Relaxed crystal structures

TaNb2MoS2 (P4mm), relaxed in PBEsol:
{"group": "P4mm", "cell": {"a": 3.288, "c": 8.944}, "sites": [["Ta", "1a", 0, 0, 0.083], ["Mo", "1b", 0.5, 0.5, 0.9209], ["Nb", "1b", 0.5, 0.5, 0.2815], ["Nb", "1a", 0, 0, 0.7359], ["S", "1a", 0, 0, 0.3807], ["S", "1b", 0.5, 0.5, 0.6309]]}
